Relaxed crystal structures

Y2CoSnO6 (P21/c), relaxed in r2SCAN+U+rVV10:
{"group": "P2_1/n", "cell": {"a": 5.367, "b": 5.706, "c": 7.801, "beta": 88.81}, "sites": [["Y", "4e", 0.9763, 0.0699, 0.2475], ["Co", "2c", 0, 0.5, 0], ["Sn", "2b", 0.5, 0, 0], ["O", "4e", 0.1305, 0.4445, 0.2534], ["O", "4e", 0.6849, 0.3014, 0.0701], ["O", "4e", 0.6909, 0.3104, 0.4386]]}

Y2CoSnO6 (Ibca), relaxed in r2SCAN+U+rVV10:
{"group": "Ibca", "cell": {"a": 10.225, "b": 10.216, "c": 10.125}, "sites": [["Sn", "8b", 0.25, 0.25, 0.25], ["Co", "8c", 0.9673, 0, 0.25], ["Y", "8d", 0.25, 0.9681, 0], ["Y", "8e", 0, 0.25, 0.9619], ["O", "16f", 0.3843, 0.1597, 0.3753], ["O", "16f", 0.3815, 0.3897, 0.1641], ["O", "16f", 0.161, 0.3757, 0.3817]]}

Y2CoSnO6 (Pmc21), relaxed in r2SCAN+U+rVV10:
{"group": "Pmc2_1", "cell": {"a": 10.72, "b": 6.179, "c": 11.974}, "sites": [["Y", "2a", 0, 0, 0], ["Y", "2b", 0.5, 0.4991, 0.4981], ["Y", "4c", 0.1667, 0.4967, 0.4589], ["Y", "4c", 0.3333, 0.0012, 0.4625], ["Co", "2a", 0, 0.342, 0.2242], ["Co", "4c", 0.3317, 0.3367, 0.2227], ["Sn", "2b", 0.5, 0.1751, 0.7284], ["Sn", "4c", 0.1668, 0.1754, 0.7291], ["O", "2a", 0, 0.022, 0.7026], ["O", "2a", 0, 0.3013, 0.3965], ["O", "2a", 0, 0.3556, 0.0609], ["O", "2b", 0.5, 0.1319, 0.5636], ["O", "2b", 0.5, 0.1887, 0.8953], ["O", "2b", 0.5, 0.4911, 0.7002], ["O", "4c", 0.1526, 0.1457, 0.8951], ["O", "4c", 0.1667, 0.4923, 0.7553], ["O", "4c", 0.1812, 0.1769, 0.5635], ["O", "4c", 0.3199, 0.3177, 0.0598], ["O", "4c", 0.3332, 0.0193, 0.7501], ["O", "4c", 0.3463, 0.339, 0.3958]]}

Y2CoSnO6 (R3), relaxed in r2SCAN+U+rVV10:
{"group": "R3", "cell": {"a": 5.54, "c": 14.16}, "sites": [["Sn", "3a", 0, 0, 0], ["Co", "3a", 0, 0, 0.5051], ["Y", "3a", 0, 0, 0.2811], ["Y", "3a", 0, 0, 0.7812], ["O", "9b", 0.0598, 0.3486, 0.0684], ["O", "9b", 0.6384, 0.9367, 0.5698]]}

Y2CoSnO6 (P21/c), relaxed in r2SCAN+U+rVV10:
{"group": "P2_1/c", "cell": {"a": 7.922, "b": 5.325, "c": 5.667, "beta": 88.78}, "sites": [["Y", "4e", 0.2153, 0.9758, 0.0745], ["Co", "2c", 0, 0, 0.5], ["Sn", "2d", 0.5, 0, 0.5], ["O", "4e", 0.2647, 0.1345, 0.4469], ["O", "4e", 0.0445, 0.6846, 0.3089], ["O", "4e", 0.4119, 0.6986, 0.2966]]}

La2CoSnO6 (P21/c), relaxed in r2SCAN+U+rVV10:
{"group": "P2_1/n", "cell": {"a": 5.63, "b": 5.765, "c": 8.012, "beta": 89.82}, "sites": [["La", "4e", 0.9877, 0.0481, 0.2496], ["Co", "2c", 0, 0.5, 0], ["Sn", "2b", 0.5, 0, 0], ["O", "4e", 0.0949, 0.4709, 0.2527], ["O", "4e", 0.6995, 0.2915, 0.0517], ["O", "4e", 0.7073, 0.298, 0.4511]]}

Y2CoSnO6 (P21/m), relaxed in r2SCAN+U+rVV10:
{"group": "P2_1/m", "cell": {"a": 7.975, "b": 7.705, "c": 7.761, "beta": 93.59}, "sites": [["Co", "2a", 0, 0, 0], ["Co", "2c", 0, 0, 0.5], ["Sn", "2b", 0.5, 0, 0], ["Sn", "2d", 0.5, 0, 0.5], ["Y", "2e", 0.2502, 0.25, 0.1951], ["Y", "2e", 0.2603, 0.25, 0.7133], ["Y", "2e", 0.7959, 0.25, 0.7125], ["Y", "2e", 0.8192, 0.25, 0.2317], ["O", "2e", 0.0247, 0.25, 0.5719], ["O", "2e", 0.4034, 0.25, 0.4619], ["O", "2e", 0.5423, 0.25, 0.0967], ["O", "2e", 0.9225, 0.25, 0.9662], ["O", "4f", 0.2585, 0.0662, 0.9388], ["O", "4f", 0.7346, 0.0582, 0.4327], ["O", "4f", 0.0571, 0.0588, 0.2536], ["O", "4f", 0.5719, 0.063, 0.7532]]}

Y2CoSnO6 (P21/m), relaxed in r2SCAN+U+rVV10:
{"group": "P2_1/m", "cell": {"a": 5.752, "b": 7.758, "c": 5.364, "beta": 90.62}, "sites": [["Co", "2b", 0.5, 0, 0], ["Sn", "2c", 0, 0, 0.5], ["Y", "2e", 0.089, 0.25, 0.9796], ["Y", "2e", 0.5597, 0.25, 0.5208], ["O", "2e", 0.4482, 0.25, 0.1302], ["O", "2e", 0.9438, 0.25, 0.369], ["O", "4f", 0.3021, 0.066, 0.6808], ["O", "4f", 0.8176, 0.0633, 0.8079]]}

Y2CoSnO6 (P31m), relaxed in r2SCAN+U+rVV10:
{"group": "P31m", "cell": {"a": 6.327, "c": 11.57}, "sites": [["Y", "1a", 0, 0, 0.268], ["Y", "1a", 0, 0, 0.8038], ["Y", "2b", "1/3", "2/3", 0.2327], ["Y", "2b", "1/3", "2/3", 0.7997], ["Co", "3c", 0.3244, 0, 0.0221], ["Sn", "3c", 0.6635, 0, 0.5202], ["O", "3c", 0.3174, 0, 0.1926], ["O", "3c", 0.3408, 0, 0.8473], ["O", "3c", 0.648, 0, 0.3522], ["O", "3c", 0.6793, 0, 0.6867], ["O", "1a", 0, 0, 1.0003], ["O", "1a", 0, 0, 0.4975], ["O", "2b", "1/3", "2/3", 0.0236], ["O", "2b", "1/3", "2/3", 0.5264]]}

Y2MgSnO6 (P21/c), no spin, relaxed in r2SCAN+U+rVV10:
{"group": "P2_1/c", "cell": {"a": 7.863, "b": 5.341, "c": 5.652, "beta": 89.28}, "sites": [["Y", "4e", 0.2166, 0.9784, 0.0681], ["Mg", "2c", 0, 0, 0.5], ["Sn", "2d", 0.5, 0, 0.5], ["O", "4e", 0.2597, 0.126, 0.4505], ["O", "4e", 0.046, 0.6899, 0.308], ["O", "4e", 0.417, 0.6964, 0.2984]]}

Y2CoSnO6 (P21/c), relaxed in HSE06+D3:
{"group": "P2_1/c", "cell": {"a": 7.856, "b": 5.287, "c": 5.631, "beta": 88.63}, "sites": [["Y", "4e", 0.2148, 0.9752, 0.0755], ["Co", "2c", 0, 0, 0.5], ["Sn", "2d", 0.5, 0, 0.5], ["O", "4e", 0.2642, 0.1345, 0.4475], ["O", "4e", 0.0449, 0.6835, 0.3083], ["O", "4e", 0.4123, 0.6985, 0.2973]]}

Y2CoSnO6 (P21/c), relaxed in HSE06+D3:
{"group": "P2_1/n", "cell": {"a": 5.329, "b": 5.665, "c": 7.749, "beta": 88.7}, "sites": [["Y", "4e", 0.9755, 0.0706, 0.2472], ["Co", "2c", 0, 0.5, 0], ["Sn", "2b", 0.5, 0, 0], ["O", "4e", 0.1308, 0.4448, 0.2533], ["O", "4e", 0.685, 0.3013, 0.0703], ["O", "4e", 0.6908, 0.3102, 0.4385]]}
